Relaxed surfaces of PdSSe (Cc)

Miller indices refer to the conventional cell with roughly a = 11.0 Å, b = 4.1 Å, c = 6.5 Å, beta = 128.8°. A slab's termination, or an adsorbate's site, needn't be the most stable one. Unless it was free, the lattice is the bulk crystal's, which may come from another functional.

A (10-1) slab (20 Pd, 20 S and 20 Se atoms), relaxed in r2SCAN+rVV10 with the first 32 atoms held:
60
Lattice="8.153 0 0 0 8.6195 0 0 0 30.6324" pbc="T T F"
Se 0.671 3.184 11.685
Se 4.748 3.184 11.685
Se 1.367 7.494 11.685
Se 5.443 7.494 11.685
S 2.638 0.666 12.357
S 6.715 0.666 12.357
S 3.476 4.975 12.357
S 7.553 4.975 12.357
Pd 1.038 1.804 13.681
Pd 5.114 1.804 13.681
Pd 1 6.114 13.681
Pd 5.077 6.114 13.681
Se 3.405 3.044 14.956
Se 7.482 3.044 14.956
Se 2.71 7.354 14.956
Se 6.786 7.354 14.956
S 1.438 0.525 15.628
S 5.514 0.525 15.628
S 0.6 4.835 15.628
S 4.677 4.835 15.628
Pd 3.039 1.664 16.951
Pd 7.115 1.664 16.951
Pd 3.076 5.974 16.951
Pd 7.153 5.974 16.951
Se 0.671 2.904 18.226
Se 4.748 2.904 18.226
Se 1.367 7.213 18.226
Se 5.443 7.213 18.226
S 2.638 0.385 18.898
S 6.715 0.385 18.898
S 3.476 4.695 18.898
S 7.553 4.695 18.898
Pd 5.44 3.003 8.338
Se 7.811 3.18 8.296
Se 3.04 3.273 8.347
Pd 0.675 7.311 8.337
Se 6.457 7.49 8.296
Se 3.075 7.582 8.345
S 1.79 0.751 8.638
S 4.326 5.061 8.64
S 5.637 0.819 9.109
S 0.479 5.129 9.11
Pd 2.912 1.939 10.421
Pd 7.233 1.873 10.412
Pd 7.035 6.182 10.412
Pd 3.203 6.25 10.421
Pd 5.004 1.47 20.195
Pd 1.166 1.624 20.224
Pd 5.186 5.781 20.196
Pd 0.872 5.934 20.224
Se 7.592 2.793 21.473
Se 2.599 7.102 21.473
Se 3.762 2.631 22.031
Se 6.427 6.941 22.033
S 5.281 0.222 22.188
S 4.909 4.531 22.187
S 1.671 0.39 22.268
Pd 7.559 0.489 22.28
S 0.366 4.7 22.269
Pd 2.631 4.799 22.282

A (10-1) slab (20 Pd, 20 S and 20 Se atoms), relaxed in r2SCAN+rVV10 with the first 24 atoms held:
60
Lattice="8.153 0 0 4.0765 8.6195 0 0 0 29.3086" pbc="T T F"
Se 2.71 1.126 11.685
Se 6.786 1.126 11.685
Se 3.405 5.435 11.685
Se 7.482 5.435 11.685
S 4.677 3.644 12.357
S 8.753 3.644 12.357
S 5.514 7.954 12.357
S 9.591 7.954 12.357
Pd 3.076 2.506 13.681
Pd 7.153 2.506 13.681
Pd 7.115 6.815 13.681
Pd 11.191 6.815 13.681
Se 1.367 1.266 14.956
Se 5.443 1.266 14.956
Se 4.748 5.576 14.956
Se 8.824 5.576 14.956
S 3.476 3.784 15.628
S 7.553 3.784 15.628
S 6.715 8.094 15.628
S 10.791 8.094 15.628
Pd 5.077 2.646 16.951
Pd 9.153 2.646 16.951
Pd 5.114 6.956 16.951
Pd 9.191 6.956 16.951
Pd 10.59 5.986 6.992
Pd 2.246 3.205 7.326
Se 4.767 1.061 8.226
Pd 6.749 5.45 8.183
Se 1.395 1.06 8.256
Pd 7.169 1.246 8.346
Se 4.41 5.533 8.386
S 10.118 7.827 8.42
Se 9.041 5.005 8.523
S 6.57 7.692 8.984
S 7.192 3.364 9.213
S 3.566 3.593 9.177
Pd 5.079 2.4 10.382
Pd 9.15 2.4 10.392
Pd 9.221 6.677 10.385
Pd 4.995 6.774 10.419
Se 2.694 1.39 18.23
Se 6.771 1.39 18.228
Se 3.42 5.7 18.229
Se 7.496 5.701 18.228
S 4.752 3.947 18.881
S 8.828 3.947 18.88
S 5.437 8.258 18.88
S 9.514 8.258 18.878
Pd 3.237 2.748 20.229
Pd 7.314 2.747 20.227
Pd 6.951 7.058 20.227
Pd 11.027 7.058 20.227
Se 1.672 1.691 21.762
Se 5.748 1.691 21.76
Se 4.437 6 21.761
Se 8.513 5.999 21.761
S 3.713 4.011 22.113
S 7.789 4.009 22.111
S 6.469 8.319 22.11
S 10.543 8.319 22.11

A (110) slab (16 Pd, 16 S and 16 Se atoms), relaxed in r2SCAN+rVV10 with the first 22 atoms held:
48
Lattice="5.8867 0 0 -1.8054 10.5963 0 0 0 29.018" pbc="T T F"
Se 2.323 2.087 11.709
Se 4.364 7.385 11.709
S -0.556 3.307 12.551
S 1.485 8.605 12.551
Pd 3.144 4.191 12.701
Pd -0.702 9.489 12.701
Se 0.865 5.074 12.923
Se 2.906 10.372 12.923
S 1.783 0.96 13.636
S 3.823 6.258 13.636
Pd -0.127 2.045 14.509
Pd 1.914 7.343 14.509
Se 3.734 3.112 15.394
Se -0.112 8.41 15.394
S 0.855 4.332 16.236
S 2.896 9.63 16.236
Pd 4.555 5.215 16.385
Pd 0.709 10.514 16.385
Se 0.236 0.8 16.607
Se 2.276 6.098 16.607
S 3.194 1.985 17.321
S -0.652 7.283 17.321
Se 1.377 0.915 7.888
Se 2.935 6.114 7.935
Pd 3.717 0.232 8.395
S -0.058 7.301 8.637
Se -0.386 4.073 8.788
Pd 1.803 3.135 8.949
Pd 3.694 8.215 8.866
S 4.037 2.435 8.968
Se 1.398 8.785 9.46
S -1.698 10.455 9.49
S 2.348 5.199 9.858
Pd 0.392 6.175 10.729
Pd 4.448 1.148 10.901
Pd 3.247 8.294 18.158
Pd 1.361 3.149 18.265
Se 1.326 9.473 19.14
Se 5.151 4.062 19.173
S 0.332 0.484 19.675
Pd 4.017 1.003 20.121
Pd -0.057 6.19 20.1
S 2.03 5.285 20.168
Se 3.518 6.912 20.186
Se 1.789 2.008 20.457
Pd 4.036 9.207 20.763
S 0.364 8.387 20.959
S 4.618 3.032 21.059

A (31-1) slab (10 Pd, 10 S and 10 Se atoms), relaxed in r2SCAN+rVV10 with the first 10 atoms held:
30
Lattice="5.6776 0 0 2.0983 7.4214 0 0 0 27.8957" pbc="T T F"
S 5.605 1.709 12.034
S 6.353 5.964 12.595
Se 4.194 6.749 12.574
Se 2.895 3.491 13.039
Pd 5.279 0.256 13.87
Pd 6.314 3.992 13.895
S 4.141 4.361 14.761
S 2.791 1.196 15.322
Se 0.632 1.98 15.301
Se 7.109 6.143 15.766
S 4.432 0.361 7.054
Se 2.171 6.028 7.464
Pd 5.637 5.99 8.416
Pd 4.898 2.132 8.45
S 3.527 6.554 9.272
S 2.123 3.321 9.829
Se 5.605 4.027 9.793
Se 4.346 0.802 10.372
Pd 3.152 5.041 11.111
Pd 2.096 1.338 11.159
Pd 3.823 2.882 16.621
Pd 4.853 6.66 16.64
S 2.686 7.049 17.441
S 1.375 3.907 18.095
Se 4.86 4.623 18.071
Se 3.519 1.276 18.504
Pd 2.116 5.757 19.273
Pd 1.357 2.012 19.379
S 4.936 1.926 20.335
Se 0.503 0.151 20.821

A (11-1) slab (10 Pd, 10 S and 10 Se atoms), relaxed in r2SCAN+rVV10 with the first 13 atoms held:
30
Lattice="5.6776 0 0 -0.6523 5.8504 0 0 0 30.8671" pbc="T T F"
Se 2.243 4.085 11.914
Pd 3.163 0.557 12.658
Pd -0.016 3.468 12.69
S 3.489 2.794 13.348
S 0.023 5.394 14.059
Se 3.542 5.697 14.783
Se 0.779 2.501 15.373
Pd 4.199 1.885 16.15
Pd 1.047 4.824 16.118
S 2.025 1.211 16.808
S 4.237 3.81 17.519
Se 2.078 4.113 18.243
Se 4.993 0.918 18.833
S 3.285 2.43 7.264
Se 1.292 3.119 7.74
Se 3.615 5.66 8.424
Pd 4.55 2.126 9.215
Pd 1.373 5.024 9.229
S 4.863 4.388 9.841
S 2.136 1.111 10.602
Se -0.012 1.445 11.325
Pd 2.735 0.311 19.602
Pd 5.252 3.236 19.589
S -0.091 5.48 20.28
S 2.768 2.257 20.911
Se 0.605 2.506 21.718
Se 2.805 5.283 22.362
Pd 3.802 1.789 22.937
Pd 0.553 4.598 22.928
S 4.116 4.008 23.69

A (111) slab (10 Pd, 10 S and 10 Se atoms), relaxed in r2SCAN+rVV10 with the first 6 atoms held:
30
Lattice="5.8867 0 0 -2.4346 7.318 0 0 0 25.5186" pbc="T T F"
Se 0.236 5.449 12.475
S 3.194 6.832 12.495
Pd 3.719 0.891 12.703
Pd 2.515 4.575 12.728
Se 1.694 2.258 12.93
S -1.185 3.736 13.044
Se 3.468 0.035 6.952
S 0.418 1.429 7.33
Pd 3.258 6.517 7.488
Pd 4.447 2.677 7.628
Se 2.485 4.15 7.574
S -0.408 5.782 7.697
S 1.809 4.129 9.739
Pd 1.115 1.879 9.988
Se 4.734 2.81 10
Pd -0.059 5.539 10.013
Se -2.113 6.873 10.253
S 3.317 1.044 10.378
Se 4.045 0.86 15.152
S 1.128 2.238 15.173
Pd -0.801 3.584 15.383
S 0.199 6.398 15.542
Pd -1.986 7.289 15.468
Se 3.078 4.959 15.649
Se -0.552 3.408 17.836
S 2.378 4.867 17.811
Pd 0.495 6.263 17.801
Pd 1.76 2.581 17.964
Se 0.988 0.291 18.11
S 3.902 1.774 18.381
